Relaxed surfaces of CoNi2 (P-3m1)

Miller indices refer to the conventional cell with roughly a = 2.5 Å, c = 6.0 Å. A slab's termination, or an adsorbate's site, needn't be the most stable one. Unless it was free, the lattice is the bulk crystal's, which may come from another functional.

A (0001) slab (2 Co and 4 Ni atoms, net moment 6.8 μB), relaxed in r2SCAN:
6
Lattice="2.4547 0 0 -1.2273 2.1258 0 0 0 24.1438" pbc="T T F"
Ni 1.227 0.709 7.03
Co 0 0 9.021
Ni 0 1.417 11.052
Ni 1.227 0.709 13.092
Co 0 0 15.122
Ni 0 1.417 17.114

A (0001) slab with H2O added as an adsorbate (14 Co, 2 H, 28 Ni and 1 O atoms, net moment 47.7 μB), relaxed in r2SCAN with the first 21 atoms held:
45
Lattice="-1.2273 6.3775 0 -6.1367 2.1258 0 0 0 24.1438" pbc="T T F"
Ni -1.227 0.709 5.78
Ni -4.909 2.834 5.78
Ni -2.455 2.834 5.78
Ni -6.137 4.96 5.78
Ni -3.682 4.96 5.78
Ni -1.227 4.96 5.78
Ni -4.909 7.086 5.78
Co 0 0 7.771
Co -3.682 2.126 7.771
Co -1.227 2.126 7.771
Co -4.909 4.252 7.771
Co -2.455 4.252 7.771
Co -6.137 6.377 7.771
Co -3.682 6.377 7.771
Ni -2.455 1.417 9.802
Ni -6.137 3.543 9.802
Ni -3.682 3.543 9.802
Ni -1.227 3.543 9.802
Ni -4.909 5.669 9.802
Ni -2.455 5.669 9.802
Ni -6.137 7.795 9.802
Ni -1.227 0.709 11.838
Ni -4.91 2.835 11.838
Ni -2.454 2.835 11.841
Ni -6.137 4.96 11.838
Ni -3.683 4.96 11.841
Ni -1.228 4.962 11.842
Ni -4.91 7.087 11.837
Co -6.135 2.144 13.879
Co -3.682 2.131 13.861
Co -1.214 2.118 13.878
Co -4.926 4.245 13.883
Co -2.457 4.251 13.862
Co -6.138 6.378 13.861
Co -3.683 6.377 13.858
Ni -2.469 1.418 15.846
Ni -1.234 3.563 15.846
Ni -2.466 5.658 15.842
Ni -6.133 3.547 15.95
Ni -3.666 3.541 15.855
Ni -4.903 5.685 15.853
Ni -6.13 7.784 15.85
O -6.209 3.53 18.149
H -0.385 0.502 18.309
H -0.846 1.966 18.298

A (0001) slab with NH3 added as an adsorbate (14 Co, 3 H, 1 N and 28 Ni atoms, net moment 47.6 μB), relaxed in r2SCAN with the first 21 atoms held:
46
Lattice="-1.2273 6.3775 0 -6.1367 2.1258 0 0 0 24.1438" pbc="T T F"
Ni -1.227 0.709 5.78
Ni -4.909 2.834 5.78
Ni -2.455 2.834 5.78
Ni -6.137 4.96 5.78
Ni -3.682 4.96 5.78
Ni -1.227 4.96 5.78
Ni -4.909 7.086 5.78
Co 0 0 7.771
Co -3.682 2.126 7.771
Co -1.227 2.126 7.771
Co -4.909 4.252 7.771
Co -2.455 4.252 7.771
Co -6.137 6.377 7.771
Co -3.682 6.377 7.771
Ni -2.455 1.417 9.802
Ni -6.137 3.543 9.802
Ni -3.682 3.543 9.802
Ni -1.227 3.543 9.802
Ni -4.909 5.669 9.802
Ni -2.455 5.669 9.802
Ni -6.137 7.795 9.802
Ni -1.228 0.709 11.836
Ni -4.908 2.834 11.842
Ni -2.455 2.834 11.836
Ni -6.138 4.959 11.842
Ni -3.683 4.962 11.842
Ni -1.227 4.96 11.836
Ni -4.909 7.086 11.836
Co -6.136 2.129 13.856
Co -3.663 2.112 13.879
Co -1.249 2.116 13.879
Co -4.909 4.252 13.863
Co -2.458 4.25 13.856
Co -6.134 6.375 13.856
Co -3.68 6.401 13.879
Ni -6.117 3.539 15.843
Ni -3.689 3.562 15.843
Ni -1.219 3.561 15.843
Ni -4.923 5.653 15.843
Ni -2.443 5.653 15.843
Ni -6.156 7.793 15.843
Ni -2.455 1.417 15.988
N -2.455 1.417 18.051
H -3.31 1.837 18.4
H -1.663 1.948 18.4
H -3.618 6.844 18.4
